Relaxed surfaces of Ba2V2O7 (P-1)

Miller indices refer to the conventional cell with roughly a = 7.4 Å, b = 7.4 Å, c = 13.6 Å, alpha = 80.7°, beta = 87.5°, gamma = 89.6°. A slab's termination, or an adsorbate's site, needn't be the most stable one. Unless it was free, the lattice is the bulk crystal's, which may come from another functional.

A (010) slab (16 Ba, 56 O and 16 V atoms), relaxed in r2SCAN:
88
Lattice="7.3359 0 0 -0.5616 13.5606 0 0 0 30.0562" pbc="T T F"
O 2.013 7.494 7.84
O 3.259 10.878 7.861
O 4.655 13.314 8.341
O 6.85 2.2 8.414
Ba 4.223 8.621 8.692
O 6.927 8.593 8.671
V 3.723 11.932 9.04
V 0.953 7.675 9.091
V 6.145 0.975 9.277
O 2.895 4.183 9.761
O 0.542 5.995 9.765
O 2.329 12.506 9.817
Ba 5.57 4.331 9.915
Ba 2.321 1.529 9.969
O 4.697 10.982 10.1
O 0.016 0.232 10.223
Ba 0.2 10.928 10.213
O 5.069 1.754 10.347
O 1.808 8.578 10.255
O 4.798 6.865 10.617
V 1.618 4.846 10.653
O 0.629 3.531 11.071
O 6.292 8.853 11.834
O 2.187 5.555 12.061
V 5.348 7.477 12.078
O 5.051 3.746 12.556
O 1.687 10.616 12.554
Ba 6.624 1.321 12.708
O 2.099 1.398 12.672
O 6.788 12.109 12.697
O 3.818 13.376 12.746
O 6.406 6.245 12.893
Ba 4.446 10.785 12.886
Ba 1.376 7.955 13.026
O 4.089 7.972 13.089
V 3.127 0.452 13.647
V 0.674 11.429 13.644
V 5.912 4.67 13.66
Ba 2.518 3.826 14.056
O 7.175 3.73 14.223
O 1.628 12.724 14.504
O -0.016 10.307 14.659
O 3.731 1.482 14.828
O 4.849 4.935 14.95
O 2.018 6.268 15.107
O 3.136 9.721 15.228
O 6.883 0.896 15.397
O 4.677 12.04 15.553
O -0.309 7.474 15.833
Ba 4.349 7.378 16
V 0.954 6.534 16.396
V 3.739 10.751 16.409
V 5.631 13.335 16.412
O 2.777 3.231 16.967
Ba 5.491 3.249 17.03
Ba 2.42 0.418 17.171
O 0.461 4.959 17.163
Ba 0.243 9.882 17.349
O 2.487 11.388 17.31
O 4.767 9.805 17.384
O -0.483 12.655 17.359
O 5.18 0.588 17.503
O 1.816 7.458 17.5
V 1.519 3.727 17.979
O 4.68 5.649 17.995
O 0.574 2.35 18.222
O 6.237 7.672 18.985
O 2.069 4.338 19.439
V 5.248 6.357 19.403
O 1.797 9.449 19.709
Ba 6.667 0.276 19.843
O 5.058 2.625 19.801
O 6.85 10.972 19.833
O 2.169 0.221 19.956
Ba 1.297 6.873 20.141
Ba 4.546 9.674 20.088
O 3.976 12.258 20.24
O 6.325 5.208 20.291
O 3.971 7.021 20.296
V 0.722 10.228 20.78
V 5.914 3.528 20.965
V 2.582 12.832 21.016
O -0.061 2.611 21.385
Ba 2.644 2.582 21.364
O 0.017 9.003 21.642
O 1.65 11.45 21.716
O 3.607 0.325 22.195
O 4.853 3.709 22.216

A (010) slab (16 Ba, 56 O and 16 V atoms), relaxed in r2SCAN with the first 36 atoms held:
88
Lattice="7.3359 0 0 -0.5616 13.5606 0 0 0 29.459" pbc="T T F"
Ba 4.384 7.37 12.045
O -0.259 7.525 11.972
V 0.987 6.545 12.527
V 3.712 10.715 12.534
V 5.627 13.298 12.488
O 2.779 3.213 12.991
Ba 5.521 3.193 12.982
Ba 2.403 0.41 13.168
O 0.46 4.929 13.174
O 2.441 11.362 13.404
O -0.49 12.623 13.449
O 4.733 9.769 13.514
Ba 0.221 9.856 13.502
O 5.174 0.573 13.55
O 1.854 7.414 13.661
V 1.53 3.726 14.012
O 4.8 5.659 14.021
O 0.586 2.357 14.31
O 6.327 7.667 15.149
O 2.113 4.366 15.438
V 5.383 6.299 15.447
O 5.058 2.611 15.798
O 2.18 0.256 15.945
O 1.739 9.452 15.909
Ba 6.692 0.169 15.957
O 6.841 10.962 16.01
O 3.91 12.223 16.055
O 6.453 5.096 16.285
Ba 4.509 9.614 16.291
Ba 1.392 6.832 16.477
O 4.134 6.812 16.468
V 5.926 3.479 16.932
V 2.639 12.87 16.925
V 0.724 10.287 16.971
Ba 2.529 2.655 17.414
O 7.171 2.499 17.487
O 4.719 8.63 7.288
O 6.239 6.274 8.447
O 5.087 3.621 8.523
V 4.848 7.518 8.496
O 1.712 10.603 8.707
O 3.878 13.54 8.663
O 2.117 1.582 8.807
O 6.809 12.264 8.842
Ba 6.744 1.346 8.908
O 3.355 6.815 8.862
Ba 4.473 10.877 8.999
V 6.023 4.72 9.36
Ba 0.916 8.155 9.519
V 3.221 0.622 9.639
O 0.137 3.915 9.674
V 0.746 11.558 9.706
O 5.356 8.479 9.809
Ba 2.759 4.019 9.929
O 1.77 12.853 10.498
O 3.904 1.619 10.816
O 5.179 4.971 10.826
O 0.086 10.491 10.815
O 2.01 6.309 11.211
O 3.095 9.693 11.354
O 6.904 0.889 11.495
O 4.656 12.008 11.66
O 1.695 11.578 17.799
O 0.008 9.135 17.964
O 3.818 0.332 18.105
O 4.903 3.716 18.248
O 1.733 5.054 18.633
O 3.008 8.405 18.643
O 6.265 13.095 18.644
O 4.581 10.733 18.961
Ba 4.153 6.005 19.53
O 1.557 1.546 19.65
O 6.775 6.11 19.785
V 3.692 9.403 19.82
V 5.605 12.027 19.753
Ba 5.996 1.87 19.94
V 0.889 5.305 20.099
Ba 1.878 12.709 20.46
O 3.557 3.209 20.597
Ba 0.168 8.679 20.551
O -0.458 11.321 20.617
O 4.795 8.442 20.652
O 2.473 10.045 20.796
O 4.639 12.982 20.752
O 1.826 6.404 20.936
V 2.065 2.507 20.963
O 0.674 3.751 21.012
O 2.193 1.395 22.171

A (001) slab (8 Ba, 28 O and 8 V atoms), relaxed in r2SCAN with the first 17 atoms held:
44
Lattice="7.3359 0 0 0.0461 7.3438 0 0 0 27.8002" pbc="T T F"
V 1.755 0.958 11.646
V 4.789 3.855 11.935
Ba 5.54 0.396 12.419
O 2.77 0.044 12.641
O 1.059 2.155 12.576
Ba 1.298 4.947 12.629
O 5.81 4.973 12.713
O 4.195 2.844 13.14
O 0.068 6.924 14.524
O 2.931 5.497 15.014
Ba 2.423 1.026 15.136
O 5.165 1.02 15.157
O 0.818 3.812 15.174
Ba 5.461 3.909 15.317
V 6.413 0.094 15.827
V 2.064 4.517 16.053
O 3.121 3.272 16.508
O 4.022 1.472 7.852
O 5.819 4.369 8.324
O 2.588 6.536 8.434
O 0.097 2.11 8.52
Ba 7.239 6.792 8.638
Ba 3.132 3.896 8.726
V 3.559 0.422 9.039
V 6.757 3.397 9.327
O 4.958 7.124 9.826
O 0.674 4.416 9.862
O 2.683 1.531 10.215
O 5.694 2.857 10.741
O 3.51 4.625 11.183
O 0.561 7.23 11.172
O 5.842 6.119 16.65
O 0.094 1.101 16.932
O 1.512 5.408 17.512
O 3.19 0.319 17.818
O 5.894 3.324 17.957
V 6.931 2.061 18.431
V 2.635 6.318 18.644
Ba 3.518 2.565 19.051
Ba 6.53 5.745 19.095
O 0.874 2.759 19.237
O 3.861 5.294 19.247
O 5.979 1.088 19.413
O 1.601 6.791 19.846

A (100) slab (16 Ba, 56 O and 16 V atoms), relaxed in r2SCAN:
88
Lattice="7.3439 0 0 2.1798 13.396 0 0 0 30.5326" pbc="T T F"
O 4.657 1.375 8.014
O 1.37 5.137 8.061
O 7.153 2.49 8.452
O 2.904 7.595 8.505
O 4.491 9.984 8.572
Ba 2.494 2.717 8.746
V 5.869 1.639 9.12
V 2.208 6.081 9.141
V 4.15 8.594 9.39
Ba 6.226 5.072 9.648
O 5.58 7.718 9.691
O 3.367 5.064 9.844
O 6.492 0.112 9.956
O 5.166 2.693 10.265
O 1.069 6.469 10.355
O 6.613 11.504 10.396
Ba 3.999 11.856 10.37
Ba 7.715 9.038 10.63
O 2.502 1.024 10.781
O 3.438 9.158 10.835
V 7.829 12.42 11.116
O 0.886 3.104 11.381
O 8.96 11.27 11.636
V 1.821 1.879 12.054
O 6.362 5.145 12.379
O 7.232 13.271 12.436
Ba 1.898 5.317 12.596
Ba 5.721 2.404 12.881
O 4.129 6.685 12.937
O 0.725 0.833 13.036
O 2.958 2.663 13.041
O 8.52 7.929 12.987
O 6.282 9.385 13.114
O 4.383 11.786 13.108
Ba 3.447 9.3 13.523
V 5.414 5.847 13.595
V 7.284 8.413 14.04
V 3.477 12.836 14.074
O 4.871 4.584 14.571
O 6.402 6.946 14.649
Ba 6.823 11.882 14.647
O 2.271 11.961 14.82
O 7.966 9.36 15.243
O 5.167 1.208 15.269
O 1.742 5.236 15.289
O 4.541 13.388 15.264
O 7.437 2.635 15.712
Ba 2.885 2.714 15.885
O 3.306 7.65 15.884
O 4.837 10.012 15.961
V 6.231 1.761 16.458
V 2.424 6.184 16.493
V 4.294 8.749 16.938
Ba 6.261 5.296 17.009
O 5.324 2.811 17.425
O 3.426 5.212 17.419
O 6.803 0.367 17.497
O 1.188 6.667 17.545
O 6.75 11.934 17.492
O 5.579 7.911 17.595
Ba 3.987 12.192 17.651
Ba 7.809 9.279 17.937
O 2.476 1.325 18.097
O 3.346 9.452 18.154
V 7.887 12.717 18.479
O 0.748 3.326 18.896
O 8.822 11.492 19.152
V 1.879 2.176 19.417
O 6.27 5.438 19.698
O 5.026 0.176 19.751
Ba 1.993 5.558 19.903
O 3.095 3.092 20.136
Ba 5.708 2.74 20.163
O 8.639 8.127 20.177
O 4.542 11.903 20.268
O 1.036 1.089 20.577
O 6.341 9.532 20.688
O 4.128 6.878 20.841
Ba 3.482 9.524 20.884
V 5.558 6.002 21.142
V 7.5 8.515 21.392
V 3.839 12.957 21.413
Ba 7.214 11.879 21.787
O 5.216 4.612 21.961
O 6.804 7.002 22.028
O 2.555 12.106 22.08
O 8.338 9.459 22.472
O 5.05 13.222 22.519
